Relaxed surfaces of SP2Be4 (P42/nmc)

Miller indices refer to the conventional cell with roughly a = 3.5 Å, c = 15.1 Å. A slab's termination, or an adsorbate's site, needn't be the most stable one. Unless it was free, the lattice is the bulk crystal's, which may come from another functional.

A (103) slab (32 Be, 16 P and 8 S atoms), relaxed in r2SCAN+rVV10:
56
Lattice="3.5427 0 0 0 18.4249 0 0 0 23.8736" pbc="T T F"
Be 0 10.314 7.029
Be 1.771 0.946 7.254
Be 1.771 7.087 7.426
P 0 8.202 7.376
P 1.771 11.295 7.411
P 0 1.997 7.513
Be 0 4.008 7.485
S 0 14.304 7.515
S 1.771 5.069 7.649
P 1.771 17.332 7.557
Be 1.771 15.189 8.145
Be 0 12.487 8.331
Be 1.771 9.421 8.385
Be 0 18.169 8.351
Be 0 8.176 9.705
Be 0 2.032 9.767
Be 1.771 17.465 9.776
Be 1.771 4.981 9.858
P 0 6.142 10.446
S 0 12.301 10.445
P 0 0.032 10.55
S 1.771 3.037 10.514
P 1.771 9.232 10.499
P 1.771 15.342 10.452
Be 1.771 13.298 11.14
Be 0 16.275 11.214
Be 1.771 7.23 11.263
Be 0 10.422 11.263
Be 1.771 2.911 12.61
Be 0 6.103 12.611
Be 0 0.035 12.734
Be 1.771 15.482 12.659
P 1.771 13.3 13.324
S 1.771 1.032 13.429
P 0 4.101 13.374
P 1.771 7.19 13.428
S 0 10.295 13.36
P 0 16.415 13.422
Be 0 8.351 14.015
Be 1.771 11.301 14.106
Be 0 14.292 14.098
Be 1.771 5.156 14.169
Be 1.771 0.845 15.542
Be 0 3.911 15.489
Be 1.771 13.588 15.523
Be 0 16.569 15.729
S 0 8.263 16.225
P 0 14.425 16.317
Be 0 6.245 16.447
Be 1.771 9.325 16.388
P 1.771 11.336 16.361
S 1.771 17.453 16.358
P 0 2.037 16.463
P 1.771 5.131 16.498
Be 0 12.386 16.62
Be 1.771 3.018 16.844

A (116) slab (48 Be, 24 P and 12 S atoms), relaxed in r2SCAN+rVV10:
84
Lattice="5.0101 0 0 0 21.2704 0 0 0 22.6313" pbc="T T F"
P 0.123 7.139 6.747
P 0.124 10.618 6.722
P 4.887 17.774 6.747
P 4.886 21.253 6.722
S 4.923 3.468 6.844
S 0.087 14.103 6.844
Be 1.204 8.933 7.087
Be 3.806 19.568 7.087
Be 4 8.925 7.161
Be 1.011 19.56 7.161
Be 0.855 1.741 7.336
Be 0.852 5.196 7.258
Be 4.155 12.376 7.336
Be 4.158 15.831 7.258
Be 3.705 3.442 8.531
Be 3.8 7.032 8.52
Be 1.305 14.077 8.531
Be 1.21 17.667 8.52
Be 3.776 0.068 8.633
P 2.539 5.302 8.571
Be 1.234 10.704 8.633
P 2.471 15.937 8.571
S 2.453 1.736 8.661
Be 1.27 7.167 8.676
P 2.573 8.888 8.709
S 2.557 12.371 8.661
Be 3.74 17.802 8.676
P 2.437 19.523 8.709
S 4.956 0.019 10.429
Be 1.231 1.712 10.402
P 0 3.542 10.394
Be 1.285 5.282 10.377
P 0.01 7.111 10.427
S 0.054 10.654 10.429
Be 3.779 12.347 10.402
P 0 14.177 10.394
Be 3.726 15.918 10.377
P 5.001 17.746 10.427
Be 3.742 5.37 10.48
Be 3.826 8.954 10.527
Be 1.269 16.005 10.48
Be 1.184 19.589 10.527
Be 1.321 10.575 12.104
Be 3.689 21.21 12.104
P 2.496 1.783 12.204
Be 3.774 3.524 12.151
P 2.505 5.352 12.238
Be 1.274 7.182 12.229
S 2.559 8.875 12.202
P 2.515 12.418 12.204
Be 1.236 14.159 12.151
P 2.505 15.987 12.238
Be 3.736 17.817 12.229
S 2.451 19.51 12.202
Be 1.221 3.611 12.255
Be 3.79 14.247 12.255
P 4.942 0.006 13.923
P 0.068 10.641 13.923
Be 1.235 1.727 13.956
S 0.052 7.158 13.97
Be 3.739 8.825 13.998
Be 3.775 12.362 13.956
S 4.958 17.793 13.97
Be 1.271 19.46 13.998
Be 3.715 1.862 14.111
P 4.976 3.592 14.06
Be 3.81 5.452 14.1
Be 1.295 12.497 14.111
P 0.034 14.227 14.06
Be 1.2 16.087 14.1
Be 1.65 7.153 15.295
Be 3.361 17.788 15.295
Be 1.653 3.698 15.374
Be 3.357 14.333 15.374
Be 1.495 10.604 15.47
Be 3.709 10.596 15.544
Be 1.301 21.231 15.544
Be 3.516 21.239 15.47
S 2.592 5.426 15.788
S 2.418 16.061 15.788
P 2.382 1.755 15.884
P 2.629 8.911 15.91
P 2.628 12.39 15.884
P 2.381 19.546 15.91

A (101) slab (24 Be, 12 P and 6 S atoms), relaxed in r2SCAN+rVV10:
42
Lattice="3.5427 0 0 0 15.4619 0 0 0 23.9853" pbc="T T F"
S 0 15.437 6.777
Be 1.771 0.741 7.462
Be 0 11.477 7.798
P 1.771 12.55 7.806
P 0 5.084 7.948
Be 1.771 4.085 8.023
Be 0 13.941 8.183
P 0 9.673 8.915
P 1.771 2.112 9.074
Be 0 3.318 9.267
Be 1.771 8.581 9.336
Be 1.771 11.111 9.4
Be 0 5.751 9.963
S 0 14.668 10.18
S 1.771 6.9 10.413
Be 1.771 0.388 10.512
Be 0 10.512 11.071
Be 1.771 2.927 11.184
P 1.771 11.803 11.42
P 0 4.114 11.458
Be 0 13.178 11.607
Be 1.771 7.58 12.378
P 1.771 1.181 12.527
P 0 8.954 12.566
Be 0 2.369 12.801
Be 1.771 10.246 12.914
Be 0 4.907 13.474
S 0 13.857 13.573
S 1.771 6.089 13.806
Be 1.771 15.007 14.023
Be 0 9.647 14.585
Be 0 12.176 14.649
Be 1.771 1.978 14.718
P 0 3.183 14.911
P 1.771 11.085 15.07
Be 1.771 6.817 15.802
P 1.771 0.212 16.038
Be 0 1.211 15.963
P 0 8.208 16.179
Be 1.771 9.28 16.187
Be 0 4.555 16.523
S 1.771 5.321 17.209

A (100) slab (24 Be, 12 P and 6 S atoms), relaxed in r2SCAN+rVV10:
42
Lattice="3.5427 0 0 0 15.0506 0 0 0 22.4967" pbc="T T F"
P 0 9.99 6.638
P 0 5.174 6.733
S 0 15.003 6.788
Be 1.771 4.228 7.043
Be 1.771 11.146 6.956
Be 1.771 0.869 7.275
Be 1.771 8.891 7.275
Be 0 3.776 8.429
P 1.771 2.56 8.534
Be 0 6.302 8.537
P 1.771 12.53 8.506
Be 0 13.909 8.534
Be 0 11.18 8.613
S 1.771 7.507 8.705
S 0 0.013 10.296
Be 1.771 1.231 10.338
Be 1.771 3.845 10.404
P 0 5.06 10.382
P 0 9.986 10.408
Be 1.771 11.322 10.352
Be 1.771 8.646 10.457
Be 0 13.93 12.039
P 1.771 2.466 12.115
Be 0 3.681 12.092
Be 0 11.254 12.145
P 1.771 12.59 12.089
Be 0 6.295 12.159
S 1.771 7.513 12.201
S 0 0.019 13.791
Be 1.771 11.396 13.884
Be 1.771 1.223 13.96
P 0 4.965 13.963
Be 1.771 8.667 13.963
P 0 10.046 13.99
Be 1.771 3.749 14.068
Be 0 6.656 15.222
Be 0 13.685 15.221
Be 0 3.298 15.453
Be 0 11.43 15.541
S 1.771 7.572 15.708
P 1.771 2.351 15.764
P 1.771 12.585 15.858

A (201) slab (48 Be, 24 P and 12 S atoms), relaxed in r2SCAN+rVV10:
84
Lattice="3.5427 0 0 0 30.3089 0 0 0 24.1782" pbc="T T F"
P 0 5.001 7.025
S 1.771 22.804 7.145
Be 1.771 4.002 7.264
P 0 9.797 7.381
Be 0 21.828 7.499
P 1.771 27.811 7.721
Be 1.771 10.914 7.796
Be 1.771 8.634 7.912
Be 0 26.621 7.865
S 0 14.791 7.969
P 0 19.955 8.446
P 1.771 2.22 8.541
Be 0 3.39 8.497
Be 1.771 15.653 8.524
Be 0 28.802 8.511
Be 1.771 18.955 8.672
Be 0 5.942 8.916
Be 1.771 23.648 9.021
S 1.771 7.14 9.22
P 0 25.022 9.192
Be 0 10.804 9.446
P 1.771 12.165 9.459
Be 1.771 26.339 9.498
Be 0 13.525 9.61
P 1.771 17.233 9.937
S 0 29.965 10.128
Be 1.771 0.864 10.151
Be 0 18.417 10.173
Be 1.771 3.401 10.386
Be 0 21.041 10.438
S 1.771 22.256 10.596
P 0 4.584 10.683
Be 1.771 8.126 11.056
P 0 9.468 11.138
Be 1.771 10.803 11.201
Be 0 25.945 11.196
P 1.771 27.259 11.449
S 0 14.528 11.459
Be 1.771 15.718 11.668
Be 0 28.576 11.695
Be 1.771 18.349 12.012
P 0 19.562 12.031
P 1.771 1.824 12.147
Be 0 3.036 12.166
Be 0 5.668 12.511
Be 1.771 23.119 12.483
S 1.771 6.858 12.719
P 0 24.436 12.729
Be 0 10.583 12.978
P 1.771 11.918 13.041
Be 1.771 25.75 12.982
Be 0 13.26 13.122
P 1.771 16.802 13.496
S 0 29.439 13.583
Be 1.771 0.345 13.74
Be 0 17.985 13.792
Be 1.771 2.969 14.005
Be 0 20.522 14.027
S 1.771 21.73 14.05
P 0 4.153 14.241
Be 1.771 7.861 14.569
P 0 9.221 14.719
Be 1.771 10.582 14.732
Be 0 25.356 14.681
S 0 14.246 14.958
P 1.771 26.673 14.987
Be 0 28.047 15.158
Be 1.771 15.444 15.263
Be 0 2.431 15.507
P 0 19.165 15.637
P 1.771 1.43 15.732
Be 0 5.732 15.654
Be 1.771 17.996 15.682
Be 1.771 22.892 15.667
S 1.771 6.595 16.209
Be 0 12.752 16.266
Be 1.771 25.074 16.313
Be 0 10.472 16.382
P 0 23.884 16.458
Be 1.771 29.867 16.68
P 1.771 11.589 16.797
Be 0 17.384 16.915
S 0 28.891 17.033
P 1.771 16.385 17.154
